Trigonal NaLiTeF6 from first principles

This crystal was modelled from Li2TeF6 (P-31m; itself a constructed crystal) by rearranging the Li and Te atoms into a pattern of space group P312, then replacing 50% of the Li by Na in an ordered pattern.

We optimised the atoms and lattice with plane-wave PBEsol in VASP, keeping the symmetry. We then ran the hybrid HSE06 (VASP) on the result. For comparison we relaxed it with the machine-learned potential SevenNet-l3i5.

Computing times, on virtual CPUs of a shared Intel Xeon server
Method | k-points | One run
PBEsol (VASP) | 6×6×6 | 84 s on 1 CPU
r2SCAN (VASP) | 6×6×6 | 3.3 min on 2 CPUs
TASK (VASP) | 6×6×6 | 4.3 min on 1 CPU
DD-r2SCANH (VASP) | 3×3×3 | 1.7 min on 6 CPUs
HSE06 (VASP) | 3×3×3 | 85 s on 8 CPUs
SevenNet-l3i5 | n/a | under 1 s on 1 CPU
One run is the wall time to compute the 9-atom cell from scratch, at fixed geometry with those k-points, plus any analysis of its bands, orbitals and charges, which differs between methods. One run of DD-r2SCANH (VASP) leaves out the run for its permittivity.

A machine-learned potential finds that this structure, once disturbed, distorts and gains at least 59 meV per atom. Spin-orbit coupling is left out of the properties listed below, though the crystal holds Te.

The crystal is trigonal (P312). Its primitive cell in extended XYZ format, in Å:
9
Lattice="5.5754 0 0 -2.7877 4.8285 0 0 0 4.5073" pbc="T T T"
Na 0 3.219 0
Te 2.788 1.609 0
F 1.835 0.126 1.117
F 3.74 0.126 3.39
F 4.549 1.526 1.117
F 3.596 3.176 3.39
F 1.979 3.176 1.117
F 1.026 1.526 3.39
Li 0 0 2.254

Band gap (eV): PBEsol gives 3.64, HSE06 gives 4.88
Formation energy (eV/atom): PBEsol gives −2.409, SevenNet-l3i5 gives −2.446
Volume per atom (Å³): PBEsol gives 13.48, SevenNet-l3i5 gives 14.09
Harmonic-mean electron mass (m_e): PBEsol gives 1.688
Harmonic-mean hole mass (m_e): PBEsol gives 1.98

In PBEsol the gap is indirect; the valence edge is mainly F p and Te s; the conduction edge is mainly Te p and F p. In Quantum ESPRESSO, PBEsol gives a volume per atom of 13.75 Å³. The hybrid DD-r2SCANH in the program VASP disagrees on the band gap, giving 7.00 eV. TASK in the program VASP disagrees on the harmonic-mean electron mass, giving 2.320 m_e.

At 0 K, PBEsol finds it unstable against strain.